Relaxed surfaces of HfZr2O6 (Pbca)

Miller indices refer to the conventional cell with roughly a = 10.2 Å, b = 15.6 Å, c = 5.3 Å. A slab's termination, or an adsorbate's site, needn't be the most stable one. Unless it was free, the lattice is the bulk crystal's, which may come from another functional.

A (120) slab (16 Hf, 96 O and 32 Zr atoms), relaxed in r2SCAN:
144
Lattice="5.3144 0 0 0 25.6601 0 0 0 27.3492" pbc="T T F"
O 0.34 14.387 7.592
O 2.465 1.168 7.681
O 3.88 20.249 7.671
O 1.95 10.739 7.862
O 4.722 10.704 7.931
Zr 0.566 12.44 7.995
O 2.396 23.644 8.127
O 4.98 23.694 8.104
Zr 3.573 25.34 8.317
Hf 3.758 22.05 8.391
O 4.643 7.719 8.505
Hf 0.69 9.174 8.619
O 1.919 7.35 8.693
Zr 4.562 18.541 8.666
O 0.997 19.49 8.797
O 0.365 3.634 8.895
O 2.902 3.645 8.97
Zr 1.714 5.312 9.045
O 3.287 16.754 9.012
O 4.258 12.946 9.092
Zr 4.592 15.136 9.17
O 0.488 16.843 9.238
O 5.123 0.657 9.296
Zr 1.654 1.995 9.334
Hf 3.307 11.161 9.411
O 1.67 12.55 9.627
Hf 1.061 23.69 9.772
O 2.386 21.878 9.909
O 5.059 21.964 9.977
O 2.46 25.624 9.988
Zr 3.482 7.783 10.102
O 3.328 5.727 10.23
O 2.073 9.495 10.185
O 4.746 9.608 10.234
O 4.311 19.301 10.429
Zr 4.369 3.93 10.499
Zr 0.988 20.282 10.596
O 0.67 5.396 10.678
Zr 1.894 16.561 10.726
O 0.482 14.803 10.842
O 3.13 14.796 10.909
O 4.634 24.24 10.912
O 3.088 2.272 11.091
Hf 4.386 0.582 11.293
O 0.423 2.272 11.268
O 1.75 18.542 11.284
O 3.382 11.841 11.426
Hf 1.805 13.212 11.561
Zr 3.653 22.394 11.669
O 1.868 23.603 11.688
Zr 0.765 9.346 11.944
O 3.694 17.043 11.941
O 2.138 7.588 11.976
O 4.8 7.578 11.971
O 0.802 11.408 12.076
O 2.332 20.813 12.335
O 4.96 20.77 12.33
Zr 3.559 19.013 12.382
O 4.486 4.62 12.566
Zr 0.821 5.967 12.649
Hf 4.485 15.297 12.627
O 0.978 16.388 12.774
O 0.422 0.309 12.921
Hf 1.785 2.151 12.949
O 3.083 0.396 12.962
O 1.847 4.194 13.07
O 4.351 9.796 13.123
Zr 4.394 11.859 13.217
O 0.429 13.628 13.212
O 3.088 13.648 13.241
O 3.661 23.198 13.491
Zr 1.851 24.376 13.643
Zr 3.468 8.034 13.655
O 1.658 9.212 13.807
O 2.231 18.761 14.057
O 4.89 18.782 14.086
Zr 0.924 20.551 14.081
O 3.472 2.556 14.228
O 0.968 22.613 14.175
Hf 3.534 4.598 14.349
O 2.236 6.353 14.336
O 4.897 6.441 14.377
O 4.341 16.021 14.524
Zr 4.498 0.782 14.649
O 0.833 2.13 14.732
Hf 0.834 17.112 14.671
Zr 1.76 13.396 14.916
O 0.359 11.639 14.968
O 2.987 11.597 14.963
O 4.517 21.001 15.222
O 0.519 24.831 15.327
O 3.18 24.822 15.322
O 1.624 15.366 15.357
Zr 4.554 23.064 15.354
O 3.451 8.807 15.61
Zr 1.666 10.016 15.629
Hf 3.514 19.197 15.737
O 1.937 20.569 15.872
O 4.896 4.477 16.03
Hf 0.933 6.167 16.005
O 3.569 13.867 16.014
O 2.231 4.478 16.207
O 0.685 8.17 16.386
O 2.189 17.614 16.389
O 4.837 17.607 16.456
O 4.649 1.354 16.62
Zr 3.425 15.849 16.572
Zr 4.331 12.128 16.702
Zr 0.95 2.819 16.799
O 1.008 13.109 16.869
O 1.991 1.023 17.068
O 0.573 22.801 17.064
O 3.246 22.915 17.113
Zr 1.837 24.626 17.196
O 2.859 6.786 17.31
O 0.26 10.446 17.321
O 2.933 10.531 17.389
Hf 4.257 8.719 17.526
O 3.649 19.859 17.671
Hf 2.012 21.249 17.887
Zr 3.665 4.754 17.964
O 0.196 6.092 18.002
O 4.831 15.567 18.06
Zr 0.726 17.274 18.128
O 1.06 19.463 18.206
Zr 3.604 1.437 18.253
O 2.417 3.104 18.328
O 2.032 15.655 18.286
O 4.954 3.115 18.403
O 4.322 12.92 18.501
Zr 0.757 13.868 18.632
O 3.4 25.06 18.605
Hf 4.629 23.236 18.679
O 0.675 24.691 18.793
Hf 1.561 10.36 18.907
Zr 1.746 7.07 18.981
O 0.339 8.715 19.194
O 2.922 8.765 19.171
Zr 4.753 19.97 19.303
O 0.597 21.706 19.367
O 3.369 21.67 19.436
O 2.854 5.582 19.617
O 1.439 12.16 19.627
O 4.979 18.023 19.706

A (120) slab (16 Hf, 96 O and 32 Zr atoms), relaxed in r2SCAN with the first 61 atoms held:
144
Lattice="5.3144 0 0 0 25.6601 0 0 0 28.719" pbc="T T F"
O 0.879 19.496 11.803
O 3.536 25.065 11.781
O 4.853 3.242 11.935
Zr 3.503 1.462 11.96
O 2.196 3.228 11.954
O 4.435 12.78 12.197
Zr 0.842 14.04 12.309
Hf 4.482 23.314 12.316
O 0.867 24.584 12.436
O 3.124 8.468 12.642
O 0.468 8.455 12.661
Hf 1.825 10.227 12.651
O 1.79 12.274 12.833
O 4.444 17.881 12.816
Zr 4.472 19.935 12.989
O 0.468 21.704 12.981
O 3.124 21.719 12.964
O 3.528 5.568 13.211
Zr 1.811 6.835 13.324
Zr 3.503 16.117 13.354
O 1.787 17.384 13.467
O 2.19 1.233 13.714
O 4.846 1.249 13.697
Zr 0.842 3.017 13.689
O 3.525 10.678 13.845
O 0.871 5.071 13.862
Hf 3.489 12.725 14.028
O 2.19 14.485 14.036
O 4.846 14.497 14.017
O 4.447 24.028 14.242
Zr 4.472 8.912 14.37
Hf 0.832 25.299 14.363
O 0.879 10.172 14.481
O 0.462 19.71 14.743
O 3.119 19.724 14.725
Zr 1.811 21.49 14.718
O 4.435 3.456 14.876
O 1.778 23.547 14.897
O 0.462 7.279 15.048
O 3.119 7.293 15.03
Zr 4.468 5.513 15.055
O 3.536 16.831 15.292
Hf 3.489 1.704 15.41
Zr 1.815 18.091 15.403
O 1.79 2.975 15.531
O 4.847 12.519 15.736
Hf 0.832 14.278 15.745
O 2.189 12.506 15.756
O 0.867 16.325 15.928
O 3.528 21.932 15.911
O 2.189 0.094 16.075
O 4.847 0.11 16.058
Zr 3.5 23.986 16.084
O 4.444 9.619 16.306
Zr 0.846 10.886 16.419
Zr 4.468 20.168 16.448
O 0.871 21.435 16.562
O 0.467 5.284 16.809
O 3.125 5.3 16.792
Zr 1.815 7.068 16.784
O 1.787 9.122 16.957
O 0.429 22.253 7.224
O 2.105 18.707 7.569
O 4.84 18.692 7.588
Zr 0.745 20.335 7.676
O 4.691 15.766 8.196
Hf 0.793 17.151 8.318
O 1.974 15.374 8.366
O 3.031 11.629 8.631
O 0.494 11.655 8.572
Zr 1.802 13.298 8.691
Zr 4.856 22.954 8.901
O 4.571 20.841 8.954
O 0.643 24.566 8.957
Hf 3.452 19.146 9.145
O 3.313 8.687 9.19
Zr 1.856 9.998 9.306
O 1.894 20.601 9.296
O 0.688 8.174 9.417
O 2.1 4.491 9.585
O 4.886 4.472 9.645
Hf 0.793 6.118 9.744
Zr 3.546 15.815 9.804
O 3.406 13.771 9.854
O 2.166 17.536 9.894
O 4.848 17.657 9.921
O 4.547 1.55 10.189
Zr 4.465 12.016 10.173
Zr 0.731 2.8 10.313
O 0.766 13.448 10.335
O 3.186 22.991 10.401
O 1.879 1.034 10.608
Zr 1.777 24.662 10.635
O 0.514 22.716 10.686
Hf 4.432 8.653 10.849
O 4.491 6.618 10.856
O 0.48 10.367 10.907
O 3.122 10.477 10.958
Zr 3.459 4.815 11.166
O 3.478 19.884 11.181
Hf 1.875 21.177 11.289
O 1.831 6.236 11.373
O 4.847 15.67 11.637
O 2.181 15.645 11.658
Zr 0.84 17.396 11.664
O 4.435 14.738 16.93
Hf 4.496 16.748 17.07
O 3.11 18.592 17.103
O 0.45 18.516 17.18
O 3.463 2.322 17.362
Zr 3.516 12.863 17.517
Hf 1.84 3.738 17.557
O 1.763 14.228 17.632
O 2.185 23.749 17.799
O 0.812 1.968 17.897
O 4.825 23.859 17.852
Zr 0.885 25.586 17.906
Zr 3.482 9.638 18.001
O 2.255 11.269 18.015
O 4.814 11.251 18.103
O 3.436 7.532 18.209
Hf 4.563 5.755 18.396
O 4.444 20.849 18.38
O 0.738 7.022 18.53
Zr 0.801 22.221 18.575
O 3.117 16.704 18.741
Hf 1.687 18.375 18.928
O 1.779 20.435 18.934
Zr 4.491 2.47 19.018
O 0.429 16.497 18.984
O 0.412 4.119 19.089
O 3.189 4.103 19.138
O 4.61 0.383 19.335
O 3.554 13.653 19.414
Zr 3.446 24.236 19.443
Zr 2.218 15.003 19.496
O 1.99 25.555 19.575
Hf 3.422 20.97 20.009
O 2.22 22.611 20.108
O 4.752 22.572 20.186
O 3.305 18.917 20.279
Zr 4.378 17.219 20.422
O 0.644 18.43 20.633
O 3.128 15.859 21.16

A (110) slab (16 Hf, 96 O and 32 Zr atoms), relaxed in r2SCAN:
144
Lattice="5.3144 0 0 0 18.617 0 0 0 33.3483" pbc="T T F"
O 2.527 13.79 7.612
O 5.171 13.169 7.985
O 2.231 16.795 8.024
O 5.011 16.609 8.069
Zr 0.913 14.826 8.161
Zr 0.873 18.207 8.666
O 3.298 2.18 8.999
O 0.703 1.674 9.062
Hf 3.571 13.245 9.162
O 0.525 5.153 9.425
O 3.059 5.124 9.472
Hf 1.854 3.403 9.603
Zr 3.511 16.547 9.614
O 2.112 14.749 9.919
O 4.749 14.797 9.871
O 4.532 18.298 9.887
Zr 1.837 6.678 10.089
O 1.858 17.804 10.298
O 2.009 8.743 10.427
O 4.718 9.252 10.382
Zr 4.424 1.624 10.519
O 2.304 12.156 10.571
O 4.95 12.244 10.771
Zr 0.847 10.478 10.94
Hf 4.496 4.988 11.039
O 0.477 3.21 11.198
O 3.119 3.301 11.277
O 3.467 6.76 11.309
Hf 0.825 13.952 11.373
O 0.797 6.269 11.687
O 3.495 16.507 11.783
Zr 3.577 8.721 11.935
O 0.476 0.799 12.243
O 3.125 0.829 12.221
O 0.839 15.831 12.202
Zr 1.83 17.668 12.352
Zr 3.53 12.125 12.472
O 2.202 10.3 12.561
O 4.881 10.406 12.639
O 4.429 13.959 12.617
Zr 1.81 2.446 12.83
O 1.786 13.214 12.98
O 4.504 4.97 13.175
Hf 4.46 15.863 13.449
O 1.814 4.385 13.602
O 2.184 7.899 13.624
O 4.843 7.929 13.604
Hf 0.821 6.176 13.76
Zr 4.48 0.663 13.958
O 3.484 2.47 14.126
O 0.462 17.498 14.093
O 3.127 17.539 14.079
Zr 0.854 9.556 14.221
O 0.832 1.865 14.53
O 3.518 12.118 14.545
Zr 3.507 4.38 14.878
O 0.869 11.466 15.004
O 0.47 15.034 15.008
O 3.113 15.076 14.99
Zr 1.817 13.296 15.101
Hf 3.478 7.785 15.351
O 2.184 6.039 15.491
O 4.846 6.074 15.471
O 4.459 9.591 15.474
Hf 1.817 16.731 15.625
O 1.809 8.956 15.924
O 4.465 0.66 16.05
Zr 4.468 11.493 16.277
O 1.806 0.007 16.456
O 2.196 3.59 16.512
O 4.849 3.611 16.484
Zr 0.837 1.833 16.59
O 3.118 13.16 16.836
Zr 4.477 14.918 16.758
O 0.466 13.139 16.864
O 3.508 16.744 16.892
Zr 0.847 5.258 17.071
O 0.849 16.091 17.299
O 3.505 7.795 17.424
Hf 3.497 0.019 17.724
O 0.855 7.16 17.875
O 0.469 10.677 17.878
O 3.13 10.712 17.857
Hf 1.837 8.966 17.998
Zr 3.498 3.454 18.247
O 4.844 1.717 18.34
O 4.445 5.285 18.344
O 2.201 1.675 18.359
Zr 1.807 12.371 18.47
O 1.796 4.633 18.804
O 4.482 14.886 18.818
Zr 4.46 7.195 19.128
O 1.83 14.28 19.223
O 2.187 17.829 19.269
O 4.853 17.87 19.255
Zr 0.835 16.088 19.391
Hf 4.493 10.574 19.588
O 0.471 8.821 19.744
O 3.13 8.852 19.724
O 3.5 12.366 19.746
Hf 0.854 0.888 19.899
O 0.81 11.78 20.173
O 3.528 3.537 20.368
Zr 3.505 14.304 20.518
O 0.885 2.792 20.732
O 0.434 6.344 20.709
O 3.113 6.45 20.788
Zr 1.785 4.626 20.877
Zr 3.485 17.7 20.996
O 4.475 0.92 21.147
O 2.189 15.922 21.127
O 4.838 15.952 21.105
Zr 1.738 8.029 21.413
O 1.819 0.244 21.565
O 4.517 10.481 21.662
Hf 4.49 2.799 21.975
O 1.847 9.991 22.039
O 2.195 13.45 22.072
O 4.837 13.541 22.15
Hf 0.818 11.763 22.309
Zr 4.468 6.273 22.408
O 0.365 4.507 22.577
O 3.01 4.595 22.778
Zr 0.89 15.127 22.829
O 3.305 8.008 22.921
O 0.596 7.499 22.967
O 3.456 17.564 23.05
Zr 3.478 10.072 23.259
O 3.202 2.001 23.429
O 0.566 1.954 23.477
O 0.783 17.07 23.461
Zr 1.803 0.204 23.734
Hf 3.46 13.348 23.745
O 2.255 11.626 23.876
O 4.789 11.598 23.924
Hf 1.744 3.506 24.186
O 2.017 14.571 24.349
O 4.611 15.076 24.286
Zr 4.441 17.161 24.683
Zr 4.401 1.925 25.187
O 0.303 0.141 25.279
O 3.084 18.573 25.325
O 0.144 3.582 25.363
O 2.788 2.961 25.737

A (010) slab (8 Hf, 48 O and 16 Zr atoms), relaxed in r2SCAN:
72
Lattice="5.3144 0 0 0 10.1956 0 0 0 30.6004" pbc="T T F"
O 4.815 2.482 7.674
O 3.157 7.58 7.674
O 2.102 0.271 7.805
O 0.556 5.368 7.805
Zr 3.501 1.4 8.661
Zr 4.47 6.498 8.661
Zr 0.513 3.715 8.888
Zr 2.144 8.813 8.888
O 4.115 4.728 9.547
O 3.857 9.826 9.547
O 2.105 2.414 9.823
O 0.552 7.512 9.823
O 4.731 2.364 10.277
O 3.24 7.462 10.277
O 1.594 4.812 10.545
O 1.063 9.91 10.545
Hf 3.34 3.708 11.187
Hf 4.632 8.805 11.187
Hf 0.78 1.411 11.572
Hf 1.877 6.509 11.572
O 4.429 0.34 12.224
O 3.542 5.438 12.224
O 2.102 2.783 12.581
O 0.555 7.881 12.581
O 4.756 2.825 12.769
O 3.216 7.923 12.769
O 1.741 0.367 13.149
O 0.916 5.464 13.149
Zr 3.464 1.424 13.789
Zr 4.508 6.521 13.789
Zr 0.777 3.711 14.192
Zr 1.88 8.809 14.192
O 4.371 4.784 14.847
O 3.6 9.882 14.847
O 2.155 2.334 15.229
O 0.503 7.432 15.229
O 4.812 2.334 15.371
O 3.16 7.432 15.371
O 1.714 4.784 15.753
O 0.943 9.882 15.753
Zr 3.434 3.711 16.409
Zr 4.538 8.809 16.409
Zr 0.807 1.424 16.811
Zr 1.851 6.521 16.811
O 4.399 0.367 17.451
O 3.573 5.464 17.451
O 2.098 2.825 17.831
O 0.559 7.923 17.831
O 4.759 2.783 18.019
O 3.212 7.881 18.019
O 1.772 0.34 18.377
O 0.885 5.438 18.377
Hf 3.437 1.411 19.029
Hf 4.534 6.509 19.029
Hf 0.682 3.708 19.414
Hf 1.975 8.805 19.414
O 4.251 4.812 20.055
O 3.72 9.91 20.055
O 2.074 2.364 20.323
O 0.583 7.462 20.323
O 4.762 2.414 20.778
O 3.209 7.512 20.778
O 1.458 4.728 21.053
O 1.199 9.826 21.053
Zr 3.171 3.715 21.712
Zr 4.801 8.813 21.712
Zr 0.844 1.4 21.939
Zr 1.813 6.498 21.939
O 4.759 0.271 22.796
O 3.213 5.368 22.796
O 2.158 2.482 22.926
O 0.5 7.58 22.926

A (100) slab (16 Hf, 96 O and 32 Zr atoms), relaxed in r2SCAN:
144
Lattice="5.3144 0 0 0 15.577 0 0 0 34.7411" pbc="T T F"
O 2.795 3.581 7.582
O 0.138 4.208 7.582
O 2.787 8.729 7.618
O 0.113 9.402 7.622
O 2.77 13.964 7.622
O 0.13 14.637 7.618
Zr 4.371 2.956 8.624
Zr 1.714 4.832 8.624
Zr 1.709 10.001 8.624
Zr 4.366 13.364 8.624
Hf 4.366 8.143 8.687
Hf 1.708 15.222 8.687
O 3.003 1.232 9.405
O 0.349 1.337 9.425
O 3.007 6.451 9.425
O 0.345 6.556 9.405
O 2.998 11.619 9.428
O 0.341 11.746 9.428
O 0.51 3.865 10.067
O 3.167 3.924 10.067
O 0.513 9.043 10.099
O 3.174 9.099 10.098
O 0.516 14.266 10.098
O 3.17 14.323 10.099
Hf 4.446 0.253 10.872
Zr 1.779 2.336 10.865
Zr 4.436 5.453 10.865
Hf 1.789 7.535 10.872
Zr 4.435 10.648 10.868
Zr 1.778 12.718 10.868
O 0.87 0.87 11.933
O 3.535 1.72 11.91
O 0.878 6.068 11.91
O 3.527 6.918 11.933
O 0.871 11.255 11.933
O 3.528 12.111 11.933
O 1.768 3.461 12.616
O 4.425 4.327 12.616
O 1.769 8.646 12.622
O 4.414 9.516 12.636
O 1.757 13.85 12.636
O 4.426 14.72 12.622
Zr 3.498 2.818 13.679
Zr 0.841 4.971 13.679
Hf 3.486 8.014 13.686
Zr 0.833 10.151 13.687
Zr 3.491 13.214 13.687
Hf 0.829 15.352 13.686
O 2.19 1.266 14.551
O 4.845 1.302 14.553
O 2.188 6.486 14.553
O 4.847 6.522 14.551
O 2.192 11.665 14.567
O 4.849 11.7 14.567
O 2.196 3.88 15.079
O 4.853 3.908 15.079
O 2.19 9.059 15.095
O 4.846 9.085 15.094
O 2.188 14.28 15.094
O 4.847 14.307 15.095
Hf 3.49 0.215 15.96
Zr 0.842 2.37 15.958
Zr 3.5 5.419 15.958
Hf 0.833 7.574 15.96
Zr 3.501 10.599 15.969
Zr 0.844 12.766 15.969
O 1.795 0.891 17.045
O 4.441 1.694 17.03
O 1.784 6.095 17.03
O 4.452 6.898 17.045
O 1.79 11.277 17.048
O 4.447 12.088 17.048
O 0.868 3.489 17.693
O 3.525 4.3 17.693
O 0.862 8.679 17.696
O 3.53 9.482 17.711
O 0.873 13.884 17.711
O 3.519 14.686 17.696
Zr 4.471 2.811 18.772
Zr 1.814 4.978 18.772
Hf 4.482 8.003 18.781
Zr 1.815 10.158 18.783
Zr 4.472 13.207 18.783
Hf 1.825 15.362 18.781
O 0.468 1.27 19.647
O 3.126 1.297 19.647
O 0.469 6.492 19.647
O 3.125 6.518 19.647
O 0.461 11.669 19.662
O 3.118 11.697 19.662
O 0.465 3.877 20.175
O 3.122 3.912 20.175
O 0.467 9.055 20.19
O 3.126 9.091 20.188
O 0.469 14.275 20.188
O 3.124 14.311 20.19
Hf 4.486 0.225 21.055
Zr 1.824 2.363 21.054
Zr 4.481 5.426 21.054
Hf 1.829 7.563 21.055
Zr 4.474 10.606 21.062
Zr 1.816 12.759 21.062
O 0.889 0.857 22.119
O 3.557 1.727 22.105
O 0.9 6.061 22.105
O 3.546 6.931 22.119
O 0.89 11.25 22.125
O 3.547 12.116 22.125
O 1.787 3.466 22.808
O 4.444 4.322 22.808
O 1.788 8.659 22.808
O 4.436 9.509 22.831
O 1.779 13.857 22.831
O 4.445 14.707 22.808
Zr 3.536 2.859 23.873
Zr 0.879 4.929 23.873
Hf 3.526 8.042 23.869
Zr 0.878 10.124 23.876
Zr 3.535 13.241 23.876
Hf 0.869 15.324 23.869
O 2.144 1.254 24.642
O 4.798 1.311 24.643
O 2.141 6.478 24.643
O 4.801 6.535 24.642
O 2.147 11.653 24.674
O 4.805 11.712 24.674
O 4.973 3.831 25.313
O 2.316 3.958 25.313
O 4.969 9.021 25.336
O 2.308 9.126 25.316
O 4.965 14.24 25.316
O 2.312 14.345 25.336
Hf 3.606 0.355 26.054
Zr 0.948 2.213 26.117
Zr 3.605 5.576 26.117
Hf 0.949 7.434 26.054
Zr 3.601 10.745 26.117
Zr 0.944 12.621 26.117
O 5.184 0.94 27.123
O 2.545 1.613 27.119
O 5.202 6.175 27.119
O 2.527 6.848 27.123
O 5.176 11.369 27.16
O 2.519 11.997 27.16
